Relaxed point defects in AlZnAsS (Pca21)

Each is one defect in a periodic cell, named by the atoms that it adds and removes. Nearby atoms may have rearranged, and its site needn't be the most stable one. Unless it was free, the lattice is the bulk crystal's, which may come from another functional.

Zn in place of one As atom (Al16As15S16Zn17, charge -2, atomic moments summing to 0.5 μB), relaxed in r2SCAN:
64
Lattice="-6.7687 -7.7774 6.4363 6.7687 -7.7774 6.4363 -6.7687 7.7774 6.4363" pbc="T T T"
Al -0.269 -0.995 3.087
As -0.579 -1.013 5.548
As -3.957 1.014 5.556
S -0.574 -4.831 5.699
S -3.935 -2.963 5.687
Al -2.865 -1.019 6.342
Al -6.376 -6.757 6.41
Al 0.516 -6.758 6.375
Al -6.253 1.014 6.355
Zn 4.002 -4.866 6.521
Zn -6.188 -2.915 6.511
Zn 0.587 -2.877 6.499
Zn -2.802 2.903 6.524
Zn -6.182 4.906 6.503
Zn -2.836 -4.931 6.553
Zn -6.248 -6.713 8.723
As -2.794 -8.779 8.808
As 4.084 -8.774 8.796
As 0.621 -6.776 8.803
As -2.827 -1.017 8.767
As -6.193 1.007 8.789
S 0.602 -10.701 8.915
S -2.836 -4.87 8.937
S 3.932 -4.781 8.901
S 0.546 -2.968 8.88
S -6.203 -2.884 8.892
S -2.84 2.931 8.902
S -6.192 4.712 8.887
Al -0.529 -1.03 9.53
Al -0.506 -8.788 9.579
Al -4.079 -6.83 9.637
Al 2.95 -6.754 9.553
Al -7.28 -1.004 9.583
Al -3.901 0.999 9.591
Zn -3.965 -10.681 9.701
Zn 2.851 -10.617 9.73
Zn -0.61 -4.9 9.709
Zn -3.972 -2.931 9.705
Zn -7.231 -4.939 9.784
Zn -7.383 2.86 9.751
As -0.594 -1.034 11.927
S -0.593 -12.549 12.018
As -0.578 -8.785 12.011
As -7.367 -0.984 12.016
As -10.801 1.005 12.003
As -3.955 1.008 12.022
S -3.942 -10.724 12.107
As -3.947 -6.768 12.062
S -0.547 -4.825 12.114
S -3.949 -2.951 12.123
S -10.712 -2.946 12.123
S -7.341 -4.76 12.22
Al -2.873 -8.792 12.817
Al -6.27 -6.745 12.76
Al -9.674 -0.984 12.816
Al -2.846 -1.025 12.805
Zn -2.784 -4.874 12.954
Zn -6.175 -2.855 12.977
As -2.813 -8.789 15.245
As -6.196 -6.779 15.2
S -2.834 -4.819 15.349
Al -3.911 -6.764 16.025
Zn -7.349 -4.87 16.115
Zn -3.993 -10.688 16.159

Al in place of one S atom (Al17As16S15Zn16, charge +1), loosely relaxed in r2SCAN:
64
Lattice="-6.7687 -7.7774 6.4363 6.7687 -7.7774 6.4363 -6.7687 7.7774 6.4363" pbc="T T T"
S 0.551 -2.927 2.505
Al -0.484 -0.966 3.231
As -3.929 -6.769 5.619
As -0.589 -1.011 5.649
As -3.933 1.003 5.604
S -0.524 -4.828 5.697
S -3.941 -2.975 5.725
Zn -6.204 -2.866 6.274
Al 0.536 -6.771 6.374
Al -6.222 -6.723 6.398
Al -2.89 -1.035 6.448
Al -6.228 1.049 6.371
Zn -2.738 -4.897 6.544
Zn 3.884 -4.869 6.492
Zn 0.595 -2.898 6.546
Zn -2.801 2.909 6.508
Zn -6.168 4.898 6.55
Zn -7.705 -3.282 8.407
As -2.784 -8.835 8.784
As 0.646 -6.78 8.802
As -6.175 -6.675 8.849
As -6.182 1.001 8.797
As 4.015 -8.754 8.874
S -2.716 -4.882 8.904
S 3.897 -4.746 8.86
S 0.509 -2.951 8.929
As -2.939 -1.175 8.885
S -2.846 2.911 8.9
S 0.574 -10.737 8.977
Al -0.493 -8.779 9.571
Al -3.824 -6.791 9.556
Al 2.932 -6.737 9.614
Al -0.604 -1.052 9.633
Al -7.397 -0.909 9.605
Al -3.887 0.946 9.604
Zn -3.977 -10.702 9.723
Zn 2.826 -10.654 9.759
Zn -0.531 -4.917 9.756
Zn -7.353 2.901 9.759
Zn -4.085 -3.129 9.92
Al -6.124 -4.553 10.119
As -0.617 -8.709 12.002
As -3.963 -6.708 12.006
As -7.313 -1.054 12.019
As -3.951 0.981 12.022
S -0.588 -12.608 12.113
S -3.953 -10.7 12.107
S -0.526 -4.808 12.147
S -10.711 -2.965 12.123
As -0.536 -0.973 12.065
S -7.232 -4.795 12.174
S -3.824 -2.918 12.326
Al -2.916 -8.75 12.78
Al -9.627 -1.045 12.799
Al -6.233 -6.788 12.859
Al -2.799 -0.97 12.9
Zn -2.74 -4.881 13.019
Zn -6.066 -2.869 13.05
As -2.908 -8.765 15.22
As -6.236 -6.812 15.274
S -2.828 -4.834 15.397
Al -3.947 -6.728 16.078
Zn -7.389 -4.892 16.138
Zn -4.06 -10.676 16.177

Al in place of one S atom (Al17As16S15Zn16, charge +3), relaxed in r2SCAN:
64
Lattice="-6.7687 -7.7774 6.4363 6.7687 -7.7774 6.4363 -6.7687 7.7774 6.4363" pbc="T T T"
Al -0.5 -1.036 3.135
S -3.894 -3 5.63
As -0.547 -1.035 5.567
As -3.966 1.003 5.573
S -0.551 -4.849 5.683
Al -2.848 -1.034 6.233
Al -6.27 -6.767 6.346
Zn -6.144 -2.939 6.255
Al -6.272 1.051 6.279
Al 0.516 -6.767 6.394
Zn -2.774 -4.928 6.491
Zn 3.967 -4.881 6.528
Zn 0.594 -2.923 6.517
Zn -2.813 2.885 6.542
Zn -6.179 4.872 6.515
Al -5.4 -1.537 8.384
As -2.889 -0.974 8.739
As -2.839 -8.806 8.827
As 3.97 -8.791 8.814
As -6.172 -6.767 8.774
As 0.567 -6.796 8.804
As -6.174 1.003 8.76
S -2.802 -4.861 8.887
S 3.898 -4.826 8.915
S 0.526 -2.984 8.903
S -2.839 2.978 8.911
S -6.219 4.785 8.898
Al -0.519 -8.83 9.545
Al -3.898 -6.777 9.616
Al 2.843 -6.786 9.579
Al -0.477 -1.062 9.618
Zn 2.787 -10.698 9.655
Zn -0.575 -4.918 9.74
Al -3.875 1.097 9.656
Zn -4.004 -10.679 9.765
Al -7.579 -0.756 9.761
Zn -7.431 2.979 9.774
Zn -7.596 -5.257 9.886
Zn -3.576 -2.993 9.93
As -0.599 -8.771 12.01
As -3.969 -6.777 12.028
As -0.6 -1.025 12.021
As -10.742 0.982 12.028
As -3.966 0.995 12.048
S -0.57 -12.598 12.126
S -3.952 -10.761 12.139
S -7.348 -4.854 12.147
S -0.576 -4.809 12.118
S -10.722 -2.984 12.15
As -7.365 -1.033 12.092
S -3.922 -2.983 12.182
Al -2.907 -8.817 12.779
Al -6.257 -6.794 12.815
Al -2.872 -1.015 12.84
Zn -6.177 -2.951 12.933
Al -9.691 -1.044 12.851
Zn -2.774 -4.938 12.987
As -2.92 -8.831 15.208
As -6.256 -6.809 15.237
S -2.843 -4.879 15.35
S -6.223 -2.994 15.318
Al -3.957 -6.787 16.045
Zn -4.024 -10.713 16.233
Zn -7.382 -4.897 16.163

Al in place of one S atom (Al17As16S15Zn16, charge +5), relaxed in r2SCAN:
64
Lattice="-6.7687 -7.7774 6.4363 6.7687 -7.7774 6.4363 -6.7687 7.7774 6.4363" pbc="T T T"
Al -0.473 -1.036 3.114
As -0.435 -1.034 5.545
S -3.804 -3.032 5.606
As -4.005 0.95 5.647
As 2.792 -6.804 5.651
S -0.545 -4.86 5.709
Zn -6.059 -3.036 5.84
Al -2.677 -1.112 6.235
Al -6.399 1.295 6.209
Al -6.275 -6.763 6.352
Al 0.51 -6.786 6.422
Zn -2.764 -5.009 6.511
Zn 0.63 -2.957 6.535
Zn -6.168 4.959 6.53
Zn 3.936 -4.907 6.598
Zn -2.811 2.874 6.624
Al -5.134 -0.675 7.361
As -3.045 -1.065 8.737
As 3.988 -8.83 8.834
As -6.16 -6.767 8.778
As 0.535 -6.809 8.848
As -6.214 1.064 8.753
S 0.545 -10.796 8.934
As -2.815 -8.843 8.887
S -2.832 -4.883 8.884
S 0.523 -2.99 8.899
S -6.206 4.78 8.899
S 3.866 -4.896 8.996
S -2.865 2.94 8.958
Zn 2.816 -10.747 9.617
Al -0.501 -8.853 9.573
Al 2.81 -6.868 9.575
Al -3.888 -6.808 9.632
Al -0.466 -1.066 9.602
Zn -0.615 -4.895 9.688
Al -3.906 1.072 9.707
Zn -4.005 -10.705 9.802
Al -7.636 -0.602 9.813
Zn -7.49 3.083 9.823
Zn -7.624 -5.347 9.946
Zn -3.544 -3.039 9.995
As -3.912 -6.807 12.045
As -0.635 -0.993 12.003
S -0.614 -12.616 12.117
As -0.525 -8.739 12.141
S -0.663 -4.646 12.062
As -7.356 -1.044 12.102
As -10.751 0.929 12.054
S -3.917 -10.784 12.172
S -7.37 -4.889 12.191
S -10.725 -3.025 12.196
S -3.961 -2.997 12.22
Al -6.201 -6.786 12.836
Al -2.913 -8.853 12.863
Al -9.672 -1.08 12.888
Al -2.889 -1.035 12.862
Zn -2.828 -4.926 13.018
Zn -6.203 -2.973 12.958
As -6.261 -6.81 15.243
As -2.925 -8.895 15.267
S -2.854 -4.929 15.366
Al -3.981 -6.837 16.077
Zn -7.421 -4.938 16.164
Zn -4.043 -10.771 16.291

Al in place of one S atom (Al17As16S15Zn16, charge -1), loosely relaxed in r2SCAN:
64
Lattice="-6.7687 -7.7774 6.4363 6.7687 -7.7774 6.4363 -6.7687 7.7774 6.4363" pbc="T T T"
S 0.524 -2.891 2.48
Al -0.478 -0.842 3.162
As -3.954 -6.725 5.593
S -3.849 -2.936 5.585
As -0.539 -0.959 5.578
As -3.972 0.984 5.596
S -0.507 -4.826 5.657
Al 0.516 -6.786 6.334
Al -6.265 -6.65 6.356
Zn -6.219 -2.951 6.442
Al -2.844 -1.031 6.37
Al -6.26 0.935 6.396
Zn 3.949 -4.881 6.473
Zn -2.746 -4.838 6.505
Zn 0.597 -2.879 6.497
Zn -2.861 2.892 6.545
Zn -6.167 4.897 6.529
Al -5.847 -3.543 8.704
As -2.884 -8.749 8.783
As 4.023 -8.714 8.798
As 0.588 -6.836 8.759
As -6.223 -6.361 8.811
As -2.754 -1.032 8.808
As -6.246 0.752 8.823
S 0.562 -10.721 8.929
S -2.636 -4.841 8.889
S 3.751 -4.814 8.873
S 0.498 -2.94 8.89
S -2.933 2.946 8.905
Al -0.572 -8.796 9.554
Al 2.83 -6.783 9.607
Al -3.878 -6.643 9.556
Al -7.374 -1.478 9.622
Al -0.49 -0.968 9.596
Al -3.931 0.941 9.561
Zn -4.017 -10.646 9.729
Zn 2.873 -10.644 9.687
Zn -7.308 2.788 9.706
Zn -0.487 -4.944 9.759
Zn -3.914 -2.916 9.888
Zn -7.753 -4.353 9.965
S -0.653 -12.625 11.96
As -0.605 -8.808 11.957
As -3.95 -6.724 11.992
As -7.37 -1.035 12.033
As -0.523 -0.962 12.039
As -3.968 0.993 11.991
S -3.95 -10.714 12.112
S -10.72 -2.947 12.099
S -0.492 -4.848 12.16
S -7.377 -4.798 12.263
S -3.845 -2.931 12.268
Al -2.877 -8.771 12.784
Al -6.229 -6.726 12.811
Al -9.665 -1.007 12.799
Al -2.814 -0.971 12.822
Zn -2.731 -4.889 12.971
Zn -6.141 -2.869 12.992
As -2.852 -8.78 15.214
As -6.146 -6.744 15.226
S -2.779 -4.83 15.346
Al -3.87 -6.741 16.041
Zn -4.08 -10.622 16.127
Zn -7.429 -4.898 16.062

Al in place of one S atom (Al17As16S15Zn16, charge -3), relaxed in r2SCAN:
64
Lattice="-6.7687 -7.7774 6.4363 6.7687 -7.7774 6.4363 -6.7687 7.7774 6.4363" pbc="T T T"
S 0.553 -2.947 2.46
Al -0.46 -1 3.145
As -3.984 -6.734 5.594
S -3.824 -2.941 5.551
As -0.545 -0.998 5.579
As -3.97 0.979 5.59
S -0.526 -4.816 5.696
Al 0.504 -6.785 6.368
Al -6.284 -6.718 6.394
Al -2.844 -1.039 6.377
Al -6.27 0.978 6.373
Zn 3.97 -4.912 6.505
Zn -2.791 -4.846 6.522
Zn -6.11 -2.942 6.547
Zn 0.605 -2.882 6.536
Zn -2.822 2.873 6.54
Zn -6.17 4.89 6.496
As -2.872 -8.77 8.797
As 4.012 -8.745 8.801
As -6.236 -6.752 8.816
As 0.587 -6.824 8.783
As -2.767 -1.025 8.802
As -6.212 1.093 8.79
S 0.53 -10.722 8.88
S -2.701 -4.868 8.888
S 3.793 -4.872 8.879
Al -6.155 -3.085 8.876
S 0.562 -2.937 8.92
S -2.886 2.959 8.915
Al -7.229 -1.031 9.54
Al -0.571 -8.79 9.564
Al 2.842 -6.791 9.599
Al -3.928 -6.696 9.556
Al -0.501 -0.976 9.575
Al -3.923 0.973 9.552
Zn 2.809 -10.64 9.65
Zn -0.535 -4.925 9.719
Zn -3.998 -10.661 9.753
Zn -7.469 -4.762 9.788
Zn -4.042 -2.928 9.817
Zn -7.349 2.934 9.752
S -0.629 -12.653 12.014
As -0.576 -8.804 11.964
As -3.955 -6.747 11.997
As -7.395 -0.971 12.017
As -0.555 -0.99 12.007
As -3.979 0.982 11.989
S -3.934 -10.721 12.137
S -0.524 -4.83 12.112
S -10.702 -2.951 12.113
S -7.372 -4.866 12.241
S -3.862 -2.949 12.264
Al -2.843 -8.766 12.809
Al -6.24 -6.753 12.824
Al -9.659 -0.988 12.813
Al -2.838 -0.999 12.823
Zn -6.186 -2.88 12.873
Zn -2.757 -4.893 12.971
As -2.824 -8.717 15.233
As -6.166 -6.744 15.237
S -2.81 -4.822 15.353
Al -3.905 -6.742 16.041
Zn -3.933 -10.647 16.13
Zn -7.411 -4.898 16.119

Al in place of one S atom (Al17As16S15Zn16, charge +2, atomic moments summing to 0.4 μB), relaxed in r2SCAN:
64
Lattice="-6.7687 -7.7774 6.4363 6.7687 -7.7774 6.4363 -6.7687 7.7774 6.4363" pbc="T T T"
Al -0.503 -1.038 3.138
S -3.838 -3.013 5.554
As -0.559 -1.025 5.566
As -3.971 0.993 5.58
S -0.549 -4.845 5.681
Zn -6.073 -2.847 6.26
Al -2.866 -1.052 6.259
Al -6.284 1.012 6.288
Al 0.523 -6.754 6.391
Al -6.271 -6.735 6.35
Zn -2.776 -4.922 6.492
Zn 3.984 -4.88 6.511
Zn 0.586 -2.914 6.514
Zn -2.825 2.883 6.541
Zn -6.185 4.87 6.522
Al -5.417 -1.613 8.394
As -2.86 -0.995 8.744
As -2.862 -8.805 8.823
As 3.973 -8.775 8.799
As -6.18 -6.759 8.782
As 0.564 -6.779 8.801
As -6.183 0.958 8.751
S -2.83 -4.838 8.9
S 3.904 -4.827 8.911
S 0.522 -2.982 8.903
S -2.836 2.973 8.915
S -6.233 4.771 8.905
Al -0.541 -8.813 9.524
Zn 2.816 -10.701 9.625
Al -3.904 -6.77 9.623
Al 2.842 -6.781 9.588
Al -0.495 -1.065 9.628
Al -3.886 1.073 9.618
Zn -0.596 -4.906 9.741
Zn -4.014 -10.687 9.766
Al -7.472 -0.926 9.792
Zn -7.416 2.91 9.763
Zn -7.577 -5.212 9.89
Zn -3.699 -2.972 9.941
As -0.636 -8.766 11.949
As -3.983 -6.781 12.038
As -0.583 -1.01 12.032
As -10.749 0.99 12.023
As -3.961 0.997 12.022
S -0.543 -12.552 12.144
S -3.958 -10.76 12.142
S -0.567 -4.814 12.117
S -10.731 -2.982 12.138
As -7.392 -1.007 12.148
S -7.351 -4.84 12.159
S -3.921 -2.979 12.21
Al -2.902 -8.82 12.791
Al -6.27 -6.788 12.824
Al -2.863 -1.004 12.829
Zn -6.185 -2.918 12.95
Al -9.716 -1.036 12.851
Zn -2.765 -4.944 12.971
As -2.867 -8.829 15.226
As -6.254 -6.809 15.247
S -2.833 -4.893 15.331
S -6.218 -2.983 15.329
Al -3.941 -6.801 16.038
Zn -4.024 -10.697 16.206
Zn -7.37 -4.886 16.186

Al in place of one S atom (Al17As16S15Zn16, charge +4, atomic moments summing to 0.4 μB), relaxed in r2SCAN:
64
Lattice="-6.7687 -7.7774 6.4363 6.7687 -7.7774 6.4363 -6.7687 7.7774 6.4363" pbc="T T T"
Al -0.483 -1.026 3.126
As 2.799 -6.803 5.634
S -3.859 -3.044 5.616
As -0.488 -1.039 5.56
S -0.555 -4.857 5.707
As -4.029 0.903 5.661
Zn -6.116 -2.947 6.127
Al -6.382 1.184 6.248
Al -2.75 -1.123 6.253
Al -6.27 -6.76 6.354
Al 0.511 -6.788 6.393
Zn -2.778 -4.993 6.506
Zn 0.61 -2.948 6.537
Zn -6.166 4.928 6.516
Zn 3.954 -4.911 6.576
Zn -2.836 2.832 6.601
Al -5.246 -0.924 7.669
As -2.833 -8.832 8.839
As 3.978 -8.826 8.834
As -6.165 -6.758 8.779
As 0.542 -6.798 8.814
As -2.921 -1.024 8.762
As -6.202 1.112 8.772
S -2.825 -4.871 8.886
S 0.532 -2.972 8.909
S -2.837 2.954 8.949
S -6.203 4.802 8.895
S 3.864 -4.891 8.979
Al -0.519 -8.836 9.533
Zn 2.791 -10.734 9.644
Al 2.806 -6.862 9.602
Al -3.891 -6.796 9.621
Al -0.462 -1.039 9.615
Zn -0.597 -4.895 9.701
Al -7.52 -0.717 9.72
Al -3.873 1.081 9.688
Zn -3.997 -10.698 9.792
Zn -7.476 3.09 9.821
Zn -7.621 -5.319 9.93
Zn -3.529 -2.996 9.968
As -0.618 -8.728 12.029
As -3.954 -6.793 12.034
As -0.622 -0.999 12.019
As -10.746 0.934 12.035
S -0.584 -12.587 12.144
S -0.625 -4.712 12.082
As -7.354 -1.047 12.053
S -3.941 -10.789 12.163
S -7.384 -4.885 12.181
S -10.72 -3.035 12.174
S -3.95 -2.999 12.2
Al -2.938 -8.841 12.822
Al -6.236 -6.789 12.838
Al -9.674 -1.084 12.846
Zn -6.206 -2.963 12.942
Al -2.886 -1.037 12.859
Zn -2.808 -4.933 13.001
As -2.883 -8.88 15.237
As -6.229 -6.793 15.251
S -6.225 -2.999 15.333
S -2.84 -4.902 15.357
Al -3.937 -6.822 16.057
Zn -7.38 -4.903 16.181
Zn -4.023 -10.747 16.262

Al in place of one S atom (Al17As16S15Zn16, charge -2, atomic moments summing to 0.4 μB), loosely relaxed in r2SCAN:
64
Lattice="-6.7687 -7.7774 6.4363 6.7687 -7.7774 6.4363 -6.7687 7.7774 6.4363" pbc="T T T"
S 0.544 -2.941 2.466
Al -0.455 -0.938 3.142
As -3.972 -6.729 5.597
S -3.84 -2.94 5.562
As -0.543 -0.985 5.573
As -3.97 0.98 5.595
S -0.516 -4.82 5.677
Al 0.514 -6.78 6.348
Al -6.275 -6.692 6.396
Al -2.843 -1.04 6.373
Al -6.266 0.961 6.385
Zn 3.97 -4.897 6.488
Zn -2.77 -4.84 6.516
Zn -6.166 -2.927 6.464
Zn 0.598 -2.882 6.518
Zn -2.839 2.882 6.542
Zn -6.17 4.89 6.51
As -2.879 -8.762 8.79
As 4.02 -8.736 8.802
As 0.595 -6.826 8.767
As -6.251 -6.595 8.836
Al -5.99 -3.215 8.781
As -2.754 -1.019 8.806
As -6.238 0.917 8.81
S 0.542 -10.719 8.903
S -2.68 -4.858 8.891
S 3.776 -4.842 8.877
S 0.528 -2.945 8.907
S -2.904 2.951 8.909
Al -0.571 -8.787 9.551
Al 2.843 -6.79 9.604
Al -3.918 -6.676 9.555
Al -7.327 -1.24 9.595
Al -0.49 -0.972 9.584
Al -3.93 0.96 9.556
Zn -4.003 -10.659 9.742
Zn 2.839 -10.643 9.662
Zn -0.522 -4.939 9.732
Zn -7.317 2.86 9.723
Zn -7.603 -4.579 9.87
Zn -3.953 -2.911 9.873
As -0.596 -8.793 11.95
S -0.627 -12.635 11.997
As -3.955 -6.737 11.995
As -7.384 -1.004 12.037
As -0.538 -0.978 12.02
As -3.968 0.988 11.99
S -3.942 -10.722 12.125
S -0.511 -4.838 12.132
S -10.712 -2.952 12.105
S -7.373 -4.831 12.245
S -3.85 -2.94 12.27
Al -2.864 -8.771 12.792
Al -6.238 -6.745 12.813
Al -9.669 -0.999 12.807
Al -2.822 -0.984 12.827
Zn -6.163 -2.877 12.938
Zn -2.743 -4.896 12.973
As -2.855 -8.751 15.222
As -6.156 -6.74 15.23
S -2.792 -4.826 15.35
Al -3.89 -6.735 16.043
Zn -4.015 -10.644 16.13
Zn -7.417 -4.898 16.1

Al in place of one Zn atom (Al17As16S16Zn15, charge +1), loosely relaxed in r2SCAN:
64
Lattice="-6.7687 -7.7774 6.4363 6.7687 -7.7774 6.4363 -6.7687 7.7774 6.4363" pbc="T T T"
S 0.556 -2.957 2.466
Al -0.51 -1.024 3.145
As -0.589 -1.018 5.574
As -3.961 1.023 5.568
S -0.562 -4.814 5.686
S -4.003 -2.955 5.707
Al -6.231 -6.782 6.378
Al 0.515 -6.756 6.358
Al -2.874 -0.983 6.376
Al -6.241 1.038 6.374
Zn -2.774 -4.919 6.534
Zn 3.946 -4.865 6.535
Al -6.173 -2.918 6.496
Zn 0.587 -2.893 6.527
Zn -2.786 2.908 6.508
Zn -6.176 4.891 6.513
As -2.801 -8.784 8.79
As 3.965 -8.781 8.793
As -6.182 -6.775 8.798
As 0.573 -6.764 8.79
S -6.214 -2.95 8.822
As -2.808 -0.997 8.796
As -6.185 1.025 8.794
S 0.553 -10.734 8.888
S -2.828 -4.823 8.906
S 3.936 -4.814 8.909
S 0.556 -2.955 8.911
S -2.829 2.964 8.902
Al -0.506 -8.795 9.556
Al -3.888 -6.766 9.589
Al 2.867 -6.761 9.575
Al -7.293 -0.983 9.566
Al -0.509 -1.015 9.581
Al -3.892 1.027 9.588
Zn -3.98 -10.665 9.723
Zn 2.783 -10.669 9.685
Zn -7.381 -4.917 9.725
Zn -0.59 -4.878 9.736
Zn -3.94 -2.894 9.73
Zn -7.365 2.907 9.732
As -0.569 -8.798 12.016
As -3.956 -6.773 12.015
As -7.336 -1.01 11.994
As -0.582 -0.999 12.009
As -10.723 1.007 12.004
As -3.952 1.02 12.015
S -0.524 -12.553 12.141
S -3.946 -10.732 12.118
S -7.318 -4.82 12.105
S -0.557 -4.822 12.124
S -10.709 -2.951 12.127
S -3.939 -2.956 12.111
Al -2.893 -8.802 12.81
Al -6.259 -6.767 12.794
Al -9.63 -1.019 12.795
Al -2.875 -1.013 12.799
Zn -2.791 -4.882 12.949
Zn -6.172 -2.896 12.926
As -2.814 -8.787 15.23
As -6.189 -6.77 15.227
S -2.832 -4.814 15.342
Al -3.896 -6.754 16.011
Zn -7.363 -4.877 16.116
Zn -3.982 -10.668 16.182

S in place of one As atom (Al40As39S41Zn40, charge +1), relaxed in r2SCAN:
160
Lattice="0 15.5549 0 6.7687 7.7774 -12.8727 -13.5373 7.7774 -6.4363" pbc="T T T"
As -2.838 14.539 -16.958
S -6.18 16.535 -16.955
As -2.804 22.322 -16.953
As -6.186 24.34 -16.95
S -2.88 18.49 -16.851
S -6.199 20.349 -16.845
S -2.832 26.283 -16.842
S -6.204 28.18 -16.848
Al -7.285 14.53 -16.163
Al -0.522 14.548 -16.158
Al -3.9 16.554 -16.163
Al -7.282 22.316 -16.156
Al -0.509 22.315 -16.161
Al -3.894 24.344 -16.157
Zn -3.965 12.639 -15.998
Zn -0.609 18.437 -16.013
Zn -7.382 18.506 -16.001
Zn -3.962 20.452 -15.998
Zn -7.364 26.226 -16.011
Zn -0.592 26.227 -16.012
As -3.983 16.563 -13.75
As -0.583 14.543 -13.732
As -7.335 14.561 -13.75
As 2.798 16.565 -13.736
As -7.353 22.322 -13.73
As -0.583 22.32 -13.733
As -3.963 24.342 -13.73
As 2.795 24.342 -13.733
S -0.557 10.728 -13.622
S -3.935 12.594 -13.62
S 2.823 12.603 -13.62
S -7.31 18.49 -13.643
S -0.564 18.503 -13.622
S -3.938 20.381 -13.62
S 2.823 20.375 -13.618
S -7.322 26.287 -13.622
Al -9.645 14.543 -12.952
Al 3.874 22.317 -12.953
Al -2.874 14.534 -12.945
Al 3.889 14.543 -12.942
Al -6.254 16.564 -12.914
Al 0.508 16.567 -12.937
Al -9.645 22.323 -12.933
Al -2.872 22.323 -12.935
Al -6.255 24.346 -12.941
Al 0.501 24.344 -12.94
Zn -2.786 10.666 -12.788
Zn 3.956 10.676 -12.809
Zn -6.17 12.652 -12.806
Zn 0.585 12.652 -12.795
Zn 3.97 18.449 -12.797
Zn -9.565 18.45 -12.8
Zn -2.796 18.456 -12.802
Zn -6.173 20.444 -12.8
Zn 0.58 20.432 -12.796
Zn -9.557 26.225 -12.789
As 3.979 6.787 -10.522
As 0.578 8.79 -10.512
As -9.562 14.545 -10.524
As -2.799 14.545 -10.518
As 3.968 14.544 -10.513
As -6.177 16.567 -10.497
As 0.585 16.564 -10.509
As -9.576 22.326 -10.501
As -2.799 22.319 -10.509
As -6.184 24.343 -10.513
S -9.602 10.727 -10.392
S -2.826 10.733 -10.4
S 3.966 10.71 -10.406
S -6.211 12.599 -10.415
S 0.565 12.595 -10.402
S -9.591 18.51 -10.411
S -2.824 18.51 -10.412
S 3.944 18.511 -10.404
S -6.215 20.375 -10.411
S 0.573 20.382 -10.402
Al -3.889 8.792 -9.723
Al 2.861 8.79 -9.714
Al -7.271 14.536 -9.725
Al -0.503 14.539 -9.722
Al -10.658 16.569 -9.733
Al -3.876 16.571 -9.715
Al 2.877 16.571 -9.721
Al -7.275 22.319 -9.729
Al -0.505 22.316 -9.719
Al -10.673 24.347 -9.715
Zn -7.358 10.672 -9.582
Zn -0.592 10.677 -9.569
Zn -10.74 12.664 -9.589
Zn -3.972 12.661 -9.577
Zn 2.799 12.667 -9.57
Zn -7.359 18.456 -9.573
Zn -0.583 18.453 -9.575
Zn -10.744 20.432 -9.584
Zn -3.974 20.434 -9.575
Zn 2.807 20.434 -9.571
As -0.578 6.765 -7.29
As -10.731 8.781 -7.263
As -3.963 8.787 -7.295
As 2.799 8.787 -7.292
As -7.342 14.545 -7.299
As -0.574 14.544 -7.291
As -10.73 16.564 -7.303
As -3.955 16.565 -7.287
As 2.806 16.567 -7.291
As -7.343 22.318 -7.299
S 2.839 4.823 -7.182
S -7.32 10.734 -7.187
S -0.553 10.736 -7.18
S -10.697 12.602 -7.192
S -3.935 12.602 -7.183
S 2.836 12.602 -7.179
S -7.314 18.509 -7.185
S -0.548 18.513 -7.182
S -10.704 20.367 -7.189
S -3.933 20.371 -7.182
Al -2.876 6.761 -6.507
Al -13.017 8.775 -6.504
Al -6.257 8.791 -6.51
Al 0.5 8.793 -6.502
Al -9.635 14.546 -6.51
Al -2.867 14.538 -6.498
Al -13.024 16.566 -6.509
Al -6.252 16.568 -6.503
Al 0.509 16.571 -6.507
Al -9.634 22.297 -6.518
Zn 0.598 4.882 -6.355
Zn -9.548 10.686 -6.377
Zn -2.791 10.674 -6.36
Zn -12.924 12.674 -6.376
Zn -6.168 12.662 -6.359
Zn 0.596 12.659 -6.352
Zn -9.546 18.44 -6.363
Zn -12.937 20.416 -6.376
Zn -6.167 20.434 -6.361
Zn -2.779 18.45 -6.348
As -2.808 6.767 -4.078
As -6.2 8.785 -4.08
As 0.582 8.785 -4.075
As -2.801 14.536 -4.063
As -6.189 16.564 -4.073
As 0.578 16.564 -4.071
S -6.232 4.83 -3.968
S 0.554 4.819 -3.957
S -2.831 10.73 -3.967
S -6.229 12.588 -3.965
S 0.552 12.603 -3.954
S -2.826 18.513 -3.95
Al -0.513 6.762 -3.289
Al -3.899 8.792 -3.292
Al -0.505 14.545 -3.275
Al -3.893 16.569 -3.291
Zn -0.586 2.891 -3.127
Zn -3.986 4.888 -3.143
Zn -0.593 10.669 -3.143
Zn -3.985 12.648 -3.142
As -0.585 6.766 -0.858
As -0.583 14.543 -0.822
S -0.542 2.935 -0.694
S -0.559 10.728 -0.746
